Te2P2Se (R-3m)

This crystal was derived from Te2As2Se (R-3m; itself a constructed crystal) by replacing As by P.

Method
VASP relaxed the cell in HSE06+D3, with PBE PAW potentials (P, Se, Te_GW), a 450 eV cutoff, Gaussian smearing of 0.02 eV, 25% exact exchange screened at 0.2 1/Å, and energies, forces and stresses corrected to twice the k-points along each axis by r2SCAN's change. A copy was also relaxed with r2SCAN+D3(BJ) (VASP) and the machine-learned potential MACE-MPA-0+D3(BJ).

Computing times, on virtual CPUs of a shared Intel Xeon server
Method | k-points | One run
HSE06+D3 (VASP) | 4×4×4 | 6.3 min on 2 CPUs
r2SCAN+D3(BJ) (VASP) | 7×7×7 | 97 s on 1 CPU
SCAN (VASP) | 7×7×7 | 1.7 min on 1 CPU
MGGAC (VASP) | 7×7×7 | 85 s on 1 CPU
MACE-MPA-0+D3(BJ) | n/a | under 1 s on 1 CPU
One run is the wall time to compute the 5-atom cell from scratch, at fixed geometry with those k-points, plus any analysis of its bands, orbitals and charges, which differs between methods. Semilocal runs correct the energies, forces and stresses of HSE06+D3 (VASP) for a coarse k-mesh, and a single run's time leaves them out.

Spin-orbit coupling is left out of the properties listed below, though the crystal holds Te. The formation energy's elemental references include orthorhombic P. HSE06+D3 (VASP): In tests on layered crystals, this functional mostly had a layer's own lattice within 1%, but put the layers 2 to 3% too far apart. The HSE06+D3 k-mesh is coarse, which can put its gap about 0.05 eV off.

Structure
data_Te2P2Se
_symmetry_space_group_name_H-M 'R-3m'
_symmetry_Int_Tables_number 166
_cell_length_a 3.776
_cell_length_b 3.776
_cell_length_c 28.678
_cell_angle_alpha 90
_cell_angle_beta 90
_cell_angle_gamma 120
loop_
_atom_site_label
_atom_site_fract_x
_atom_site_fract_y
_atom_site_fract_z
P1 0 0 0.3881
Se1 0 0 0
Te1 0 0 0.2247

Properties
Method | Band gap (eV) | Formation energy (eV/atom) | Volume per atom (Å³) | Bulk modulus (GPa)
HSE06+D3 | 0.54 | n/a | 23.60 | n/a
r2SCAN+D3(BJ) | 0.33 | 0.139 | 24.15 | n/a
MACE-MPA-0+D3(BJ) | n/a | 0.113 | 23.22 | 38

In HSE06+D3 the gap is indirect.

Stability
At 0 K, rev-vdW-DF2 in the program VASP finds no imaginary vibration at the zone centre, though r2SCAN+D3(BJ) finds it unstable, with imaginary vibration at the zone centre (down to 64i cm⁻¹). In r2SCAN+D3(BJ) it is unstable against its elements.